Relaxed surfaces of BaNbMo2Te3 (P21/m)

Miller indices refer to the conventional cell with roughly a = 9.7 Å, b = 4.7 Å, c = 9.7 Å, beta = 120.0°. A slab's termination, or an adsorbate's site, needn't be the most stable one. Unless it was free, the lattice is the bulk crystal's, which may come from another functional.

A (001) slab (4 Ba, 8 Mo, 4 Nb and 12 Te atoms), relaxed in RPBE:
28
Lattice="4.7323 0 0 0 9.8507 0 0 0 30.5352" pbc="T T F"
Te 1.183 1.213 7.898
Te 3.549 7.665 8.382
Ba 1.183 4.916 8.608
Nb 3.549 0.559 9.541
Mo 1.183 8.86 9.807
Te 3.549 3.353 10.557
Mo 1.183 1.556 10.76
Mo 3.549 8.32 11.217
Te 1.183 6.545 11.594
Mo 3.549 1.014 12.174
Nb 1.183 9.334 12.423
Te 1.183 2.179 13.591
Ba 3.549 4.958 13.886
Te 3.549 8.708 14.118
Te 1.183 6.13 16.417
Ba 1.183 0.029 16.649
Te 3.549 2.808 16.944
Nb 3.549 5.503 18.112
Mo 1.183 3.973 18.361
Te 3.549 8.293 18.941
Mo 1.183 6.517 19.318
Mo 3.549 3.431 19.775
Te 1.183 1.634 19.978
Mo 3.549 5.978 20.728
Nb 1.183 4.428 20.994
Ba 3.549 0.071 21.927
Te 1.183 7.173 22.154
Te 3.549 3.774 22.637

A (001) slab with H added as an adsorbate (8 Ba, 1 H, 16 Mo, 8 Nb and 24 Te atoms), relaxed in RPBE with the first 28 atoms held:
57
Lattice="9.4647 0 0 0 9.8507 0 0 0 30.5352" pbc="T T F"
Te 1.183 1.213 6.648
Te 5.915 1.213 6.648
Te 3.549 7.665 7.132
Te 8.282 7.665 7.132
Ba 1.183 4.916 7.358
Ba 5.915 4.916 7.358
Nb 3.549 0.559 8.291
Nb 8.282 0.559 8.291
Mo 1.183 8.86 8.557
Mo 5.915 8.86 8.557
Te 3.549 3.353 9.307
Te 8.282 3.353 9.307
Mo 1.183 1.556 9.51
Mo 5.915 1.556 9.51
Mo 3.549 8.32 9.967
Mo 8.282 8.32 9.967
Te 1.183 6.545 10.344
Te 5.915 6.545 10.344
Mo 3.549 1.014 10.924
Mo 8.282 1.014 10.924
Nb 1.183 9.334 11.173
Nb 5.915 9.334 11.173
Te 1.183 2.179 12.341
Te 5.915 2.179 12.341
Ba 3.549 4.958 12.636
Ba 8.282 4.958 12.636
Te 3.549 8.708 12.868
Te 8.282 8.708 12.868
Te 1.183 6.133 15.124
Te 5.915 6.133 15.136
Ba 5.915 0.007 15.505
Ba 1.183 9.84 15.455
Te 3.558 2.799 15.658
Te 8.273 2.799 15.658
Nb 3.55 5.497 16.829
Nb 8.28 5.497 16.829
Mo 1.183 3.965 17.058
Mo 5.915 3.964 17.089
Te 3.546 8.273 17.749
Te 8.285 8.273 17.749
Mo 1.183 6.477 18.042
Mo 5.915 6.492 18.048
Mo 3.557 3.418 18.49
Mo 8.274 3.418 18.49
Te 1.183 1.631 18.64
Te 5.915 1.628 18.756
Mo 3.548 5.934 19.458
Mo 8.283 5.934 19.458
Nb 1.183 4.381 19.712
Nb 5.915 4.402 19.738
Ba 3.343 0.098 20.915
Ba 8.488 0.098 20.915
Te 1.183 7.035 20.864
Te 5.915 7.121 20.86
Te 3.546 3.765 21.355
Te 8.285 3.765 21.355
H 1.183 0.325 22.028

A (001) slab with OH added as an adsorbate (8 Ba, 1 H, 16 Mo, 8 Nb, 1 O and 24 Te atoms), relaxed in RPBE with the first 28 atoms held:
58
Lattice="9.4647 0 0 0 9.8507 0 0 0 30.5352" pbc="T T F"
Te 1.183 1.213 6.648
Te 5.915 1.213 6.648
Te 3.549 7.665 7.132
Te 8.282 7.665 7.132
Ba 1.183 4.916 7.358
Ba 5.915 4.916 7.358
Nb 3.549 0.559 8.291
Nb 8.282 0.559 8.291
Mo 1.183 8.86 8.557
Mo 5.915 8.86 8.557
Te 3.549 3.353 9.307
Te 8.282 3.353 9.307
Mo 1.183 1.556 9.51
Mo 5.915 1.556 9.51
Mo 3.549 8.32 9.967
Mo 8.282 8.32 9.967
Te 1.183 6.545 10.344
Te 5.915 6.545 10.344
Mo 3.549 1.014 10.924
Mo 8.282 1.014 10.924
Nb 1.183 9.334 11.173
Nb 5.915 9.334 11.173
Te 1.183 2.179 12.341
Te 5.915 2.179 12.341
Ba 3.549 4.958 12.636
Ba 8.282 4.958 12.636
Te 3.549 8.708 12.868
Te 8.282 8.708 12.868
Te 1.183 6.131 15.126
Te 5.915 6.13 15.138
Ba 5.915 0 15.516
Ba 1.183 9.828 15.452
Te 3.558 2.797 15.658
Te 8.273 2.797 15.658
Nb 3.551 5.494 16.833
Nb 8.28 5.494 16.833
Mo 1.183 3.963 17.058
Mo 5.915 3.96 17.093
Te 3.543 8.27 17.759
Te 8.288 8.27 17.759
Mo 1.183 6.472 18.045
Mo 5.915 6.487 18.051
Mo 3.556 3.412 18.492
Mo 8.275 3.412 18.492
Te 1.183 1.623 18.623
Te 5.915 1.623 18.767
Mo 3.548 5.929 19.459
Mo 8.282 5.929 19.459
Nb 1.183 4.372 19.71
Nb 5.915 4.397 19.736
Te 1.183 7.02 20.867
Te 5.915 7.112 20.86
Ba 3.313 0.112 20.969
Ba 8.518 0.112 20.969
Te 3.55 3.767 21.361
Te 8.281 3.767 21.361
O 1.183 0.535 22.253
H 1.183 1.416 22.665

A (001) slab (8 Ba, 16 Mo, 8 Nb and 24 Te atoms), relaxed in RPBE with the first 28 atoms held:
56
Lattice="9.4647 0 0 0 9.8507 0 0 0 30.5352" pbc="T T F"
Te 1.183 1.213 6.648
Te 5.915 1.213 6.648
Te 3.549 7.665 7.132
Te 8.282 7.665 7.132
Ba 1.183 4.916 7.358
Ba 5.915 4.916 7.358
Nb 3.549 0.559 8.291
Nb 8.282 0.559 8.291
Mo 1.183 8.86 8.557
Mo 5.915 8.86 8.557
Te 3.549 3.353 9.307
Te 8.282 3.353 9.307
Mo 1.183 1.556 9.51
Mo 5.915 1.556 9.51
Mo 3.549 8.32 9.967
Mo 8.282 8.32 9.967
Te 1.183 6.545 10.344
Te 5.915 6.545 10.344
Mo 3.549 1.014 10.924
Mo 8.282 1.014 10.924
Nb 1.183 9.334 11.173
Nb 5.915 9.334 11.173
Te 1.183 2.179 12.341
Te 5.915 2.179 12.341
Ba 3.549 4.958 12.636
Ba 8.282 4.958 12.636
Te 3.549 8.708 12.868
Te 8.282 8.708 12.868
Te 1.183 6.135 15.163
Te 5.915 6.136 15.163
Ba 1.183 0.038 15.398
Ba 5.915 0.038 15.399
Te 3.549 2.814 15.689
Te 8.282 2.814 15.689
Nb 3.549 5.513 16.858
Nb 8.282 5.513 16.858
Mo 1.183 3.981 17.108
Mo 5.915 3.982 17.11
Te 3.549 8.307 17.682
Te 8.282 8.307 17.682
Mo 1.183 6.53 18.062
Mo 5.915 6.529 18.062
Mo 3.549 3.443 18.519
Mo 8.281 3.443 18.519
Te 1.183 1.644 18.727
Te 5.915 1.644 18.727
Mo 3.549 5.995 19.467
Mo 8.281 5.995 19.467
Nb 1.183 4.444 19.736
Nb 5.915 4.444 19.738
Ba 3.549 0.082 20.669
Ba 8.282 0.082 20.669
Te 1.183 7.189 20.897
Te 5.915 7.188 20.897
Te 3.549 3.793 21.38
Te 8.282 3.793 21.38
